Relaxed structures: Fm-3m Au(111) on Pnma YF3(010)

11 cells of Au(111) on 3 of YF3(010), with [2-31] along [101]; the film is strained by +3.0% and +0.0% in the plane and −2.0% along its normal. The learned potential PET-MAD placed the film on the substrate, for up to three pairs of terminations. DFT then relaxed up to 6 Å on each side of the interface, with the rest of the substrate held and the rest of the film rigid, and the same atoms of each slab alone.

The strained slab of Fm-3m Au(111) alone (Au55), relaxed in r2SCAN+rVV10:
55
Lattice="4.3396 6.3697 0 -8.6792 6.3697 0 0 0 22.4" pbc="T T F"
Au 0.876 2.263 6.552
Au -1.885 3.421 6.552
Au -4.646 4.579 6.552
Au 0.481 5.159 6.552
Au -7.408 5.739 6.553
Au -2.28 6.317 6.552
Au 2.849 6.895 6.552
Au -5.04 7.475 6.553
Au 0.088 8.054 6.552
Au -2.673 9.213 6.552
Au -5.436 10.371 6.553
Au 0.195 0.681 8.89
Au -0.2 3.577 8.89
Au -2.961 4.735 8.89
Au 2.167 5.314 8.89
Au -5.722 5.893 8.89
Au -0.594 6.472 8.89
Au -3.355 7.631 8.89
Au 1.773 8.209 8.89
Au -6.117 8.788 8.89
Au -0.988 9.368 8.89
Au -3.75 10.526 8.89
Au -0.882 2.001 11.2
Au -3.644 3.159 11.2
Au 1.485 3.738 11.2
Au -1.277 4.896 11.2
Au -4.038 6.054 11.2
Au 1.09 6.634 11.2
Au -6.8 7.213 11.2
Au -1.671 7.792 11.2
Au -4.433 8.95 11.2
Au -2.066 10.687 11.2
Au -4.827 11.845 11.2
Au 0.821 2.186 13.518
Au -1.94 3.345 13.518
Au -4.702 4.503 13.518
Au 0.427 5.082 13.518
Au -7.464 5.661 13.518
Au -2.335 6.24 13.518
Au 2.794 6.819 13.518
Au -5.097 7.398 13.518
Au 0.032 7.977 13.518
Au -2.729 9.135 13.518
Au -5.491 10.293 13.518
Au 0.157 0.631 15.887
Au -0.237 3.527 15.887
Au -2.999 4.685 15.887
Au 2.13 5.264 15.887
Au -5.76 5.843 15.887
Au -0.632 6.422 15.887
Au -3.393 7.58 15.887
Au 1.736 8.159 15.887
Au -6.155 8.738 15.887
Au -1.026 9.317 15.887
Au -3.788 10.475 15.887
